Relaxed point defects in Ga3AlP4 (P-43m)

Each is one defect in a periodic cell, named by the atoms that it adds and removes. Nearby atoms may have rearranged, and its site needn't be the most stable one. Unless it was free, the lattice is the bulk crystal's, which may come from another functional.

Si in place of one P atom (Al12Ga36P47Si, charge -1), relaxed in r2SCAN:
96
Lattice="5.46 10.9199 5.46 5.46 5.46 -10.9199 -5.46 10.9199 -5.46" pbc="T T T"
Ga 2.718 16.401 -13.66
Ga 0.003 13.667 -13.645
P 1.381 15.012 -12.272
Ga 2.746 8.195 -10.916
Al 0.006 10.923 -10.918
Ga 2.73 13.646 -10.917
Al -0.001 16.38 -10.932
Ga 2.731 19.115 -10.932
P 1.365 12.292 -9.559
P -1.362 15.022 -9.556
P 4.097 15.021 -9.555
P 1.364 17.75 -9.562
P 4.093 20.482 -9.556
P 4.083 9.572 -9.536
Ga 2.742 5.468 -8.184
Ga 0.002 8.193 -8.189
Ga 5.473 8.184 -8.194
Ga -2.725 10.928 -8.177
Ga 2.722 10.929 -8.191
Ga 0.003 13.648 -8.198
Ga 5.462 13.651 -8.19
Ga 2.731 16.387 -8.191
Ga 5.462 19.117 -8.191
Ga 2.731 21.847 -8.188
P 4.086 6.843 -6.808
P 1.364 9.562 -6.823
P 6.814 9.578 -6.808
P -1.348 12.303 -6.834
P 4.096 12.29 -6.82
P 1.367 15.019 -6.831
P 6.824 15.019 -6.825
P 4.103 17.749 -6.823
P 1.367 20.48 -6.824
P 6.827 20.478 -6.824
P 4.099 23.208 -6.822
Ga 2.731 2.733 -5.457
Al 0.001 5.463 -5.453
Ga -2.725 8.207 -5.456
Ga 2.721 8.189 -5.456
Al -0.013 10.919 -5.46
Ga 8.183 13.642 -5.454
Ga 2.728 13.653 -5.457
Al 0.01 16.385 -5.46
Al 5.467 16.383 -5.455
Ga 2.738 19.115 -5.458
Al 5.459 10.924 -5.449
Ga -2.735 13.644 -5.447
P 1.361 6.832 -4.095
P -1.353 9.552 -4.079
P 4.089 9.559 -4.092
Si -4.101 12.292 -4.101
P 1.357 12.29 -4.097
P 6.813 12.288 -4.087
P -1.349 15.038 -4.106
P 4.096 15.021 -4.093
P 9.536 15.004 -4.101
P 1.372 17.749 -4.107
P 6.829 17.751 -4.095
P 4.097 20.484 -4.096
Ga 0.005 2.735 -2.713
Ga -2.728 5.467 -2.728
Ga 2.729 5.469 -2.738
Ga 0.002 8.187 -2.73
Ga 5.462 8.192 -2.731
Ga 2.727 10.928 -2.729
Ga -0.013 13.656 -2.728
Ga 5.461 13.656 -2.722
Ga -2.727 16.372 -2.727
Ga 2.732 16.387 -2.728
Ga 0.005 19.102 -2.736
P 1.383 4.113 -1.376
P -1.357 6.824 -1.358
P 4.1 6.83 -1.364
P 1.365 9.561 -1.364
P -1.35 12.281 -1.35
P 4.096 12.29 -1.358
P 1.365 15.023 -1.367
P 6.824 15.024 -1.362
P -1.363 17.745 -1.363
P 4.097 17.748 -1.361
P 1.358 20.463 -1.385
Al 0 5.443 0.002
Ga 2.729 8.191 0.002
Al 0.003 10.929 0.003
Al 5.464 10.923 0.007
Ga 2.729 13.657 0.003
Al 0.005 16.385 0.005
P 1.363 6.822 1.363
P 4.094 9.559 1.365
P 1.362 12.291 1.361
P 6.824 12.29 1.368
P 4.096 15.017 1.369
P 1.365 17.756 1.365
Ga 2.726 10.932 2.726
P 4.085 12.278 4.085
Al 5.451 10.905 5.451

Si in place of one P atom (Al12Ga36P47Si, atomic moments summing to 0.6 μB), loosely relaxed in r2SCAN:
96
Lattice="5.46 10.9199 5.46 5.46 5.46 -10.9199 -5.46 10.9199 -5.46" pbc="T T T"
Ga -0.001 13.656 -13.652
Ga 2.729 16.388 -13.646
P 1.372 14.999 -12.274
Ga 2.732 8.195 -10.92
Al -0.003 10.921 -10.918
Ga 2.73 13.649 -10.915
Al 0.01 16.378 -10.928
Ga 2.735 19.112 -10.923
P 4.084 9.574 -9.552
P 1.358 12.285 -9.553
P -1.362 15.018 -9.557
P 4.096 15.015 -9.552
P 1.365 17.746 -9.558
P 4.092 20.479 -9.553
Ga 2.733 5.466 -8.193
Ga -0.003 8.193 -8.188
Ga 5.464 8.242 -8.183
Ga -2.739 10.925 -8.179
Ga 2.718 10.935 -8.183
Ga -0.005 13.655 -8.186
Ga 5.46 13.65 -8.188
Ga 2.729 16.381 -8.191
Ga 0.004 19.11 -8.189
Ga 5.46 19.114 -8.191
Ga 2.73 21.844 -8.187
P 4.108 6.831 -6.833
P 1.364 9.559 -6.825
P 6.829 9.577 -6.808
P -1.373 12.291 -6.815
P 4.096 12.284 -6.823
P 1.366 15.012 -6.826
P 6.824 15.013 -6.828
P 4.098 17.744 -6.827
P 9.538 17.744 -6.839
P 1.364 20.478 -6.823
P 6.823 20.479 -6.825
P 4.095 23.207 -6.821
Ga 2.73 2.732 -5.459
Al -0.002 5.461 -5.46
Ga -2.732 8.198 -5.46
Ga 2.729 8.199 -5.462
Al -0.009 10.922 -5.451
Ga 8.179 13.64 -5.455
Ga 2.729 13.651 -5.456
Al 0.016 16.394 -5.464
Al 5.463 16.38 -5.461
Al 10.885 16.355 -5.477
Ga 2.736 19.116 -5.46
Al 5.455 10.929 -5.448
Ga -2.731 13.701 -5.434
P 1.37 6.824 -4.103
P -1.353 9.54 -4.089
P 4.096 9.553 -4.095
Si -4.09 12.266 -4.105
P 1.364 12.285 -4.095
P 6.814 12.284 -4.088
P -1.342 15.044 -4.093
P 4.098 15.015 -4.097
P 9.529 14.996 -4.098
P 1.376 17.746 -4.104
P 6.822 17.751 -4.097
P 4.093 20.481 -4.091
Ga -0.001 2.735 -2.723
Ga -2.731 5.465 -2.729
Ga 2.735 5.469 -2.739
Ga 0.006 8.19 -2.732
Ga 2.73 10.923 -2.729
Ga -0.005 13.651 -2.725
Ga 5.459 13.655 -2.724
Ga -2.724 16.39 -2.723
Ga 2.731 16.382 -2.73
Ga 0.006 19.103 -2.735
P 1.37 4.115 -1.376
P -1.364 6.826 -1.364
P 4.098 6.825 -1.367
P 1.37 9.554 -1.366
P -1.353 12.276 -1.352
P 4.097 12.286 -1.361
P 1.364 15.019 -1.369
P 6.828 15.022 -1.365
P -1.363 17.749 -1.363
P 4.097 17.744 -1.366
P 1.36 20.458 -1.382
Al 0.001 5.466 -0.003
Ga 2.734 8.19 0
Al 0.006 10.92 0.004
Al 5.461 10.919 0.006
Ga 2.728 13.655 0.001
Al 0.001 16.383 0.002
P 1.366 6.826 1.365
P 4.094 9.552 1.366
P 1.362 12.286 1.362
P 6.823 12.291 1.367
P 4.093 15.019 1.365
P 1.363 17.747 1.363
Ga 2.726 10.925 2.726
